Crystal record: MnAg3Pt5 (Imm2)

MnAg3Pt5 was modelled from MnPt8 (I4/mmm; itself a constructed crystal) by replacing 37.5% of the Pt by Ag in an ordered pattern.

PBEsol: plane-wave DFT (VASP), gave the structure
PET-OMat-S: machine-learned potential, relaxed for itself
r2SCAN: meta-GGA DFT (VASP), at the PBEsol geometry

Computing times, on virtual CPUs of a shared Intel Xeon server
Method | k-points | One run
PBEsol (VASP) | 8×8×8 | not given
r2SCAN (VASP) | 8×8×8 | not given
PET-OMat-S | n/a | under 1 s on 1 CPU
PBEsol+DMFT (w2dynamics) | 10×10×10 | 13 min on 8 CPUs
One run is the wall time to compute the 9-atom cell from scratch, at fixed geometry with those k-points, plus any analysis of its bands, orbitals and charges, which differs between methods. DMFT's k-points and times are for primitive cells, which can have fewer atoms, and one run covers its bands and all the iterations of its loop.

The formation energy's elemental references include antiferromagnetic fcc Mn. The density of states is a broadened average over interpolated bands, and can be 20% or more from the value at the Fermi level itself. Bulk MnAg3Pt5 was computed with parallel spins. At its relaxed geometry under PBEsol, one antiparallel start ends about 25 meV per magnetic atom higher, and no other order was tried.

Property | Method and value
Formation energy (eV/atom) | PBEsol gives −0.027, PET-OMat-S gives −0.064
Spin moment per atom (μB) | PBEsol gives 0.49, r2SCAN gives 0.55
Volume per atom (Å³) | PBEsol gives 15.27, PET-OMat-S gives 16.04
Bulk modulus (GPa) | PET-OMat-S gives 154
Density of states within 0.4 eV of E_F (states/eV per atom) | PBEsol gives 0.81, r2SCAN gives 0.68

It has no band gap in PBEsol, and the states at the Fermi level are mainly Pt d. Dynamical mean-field theory (PBEsol+DMFT in w2dynamics; U = 6 eV and J = 0.76 eV on Mn d) describes the paramagnet at 600 K. Such results depend on U and J. The paramagnet is a metal whose carriers scatter off the localised d electrons of Mn, so no mass enhancement is given. It has unscreened d moments of up to 4.0 μB.

At 0 K, PET-OMat-S finds no imaginary vibration in a supercell of 72 atoms. Its PBEsol energy of mixing from MnPt8 and MnAg8 in the I4/mmm structure is +35 meV/atom.

The crystal is orthorhombic, Imm2 (No. 44), with a = 3.969 Å, b = 8.280 Å, c = 8.363 Å. Its sites are Mn 2a (0, 0, 0.994); Ag 4d (0, 0.335, 0.666), 2a (0, 0, 0.667); Pt 4d (0, 0.336, 0.338), 2a (0, 0, 0.333), 4d (0, 0.329, 0.998).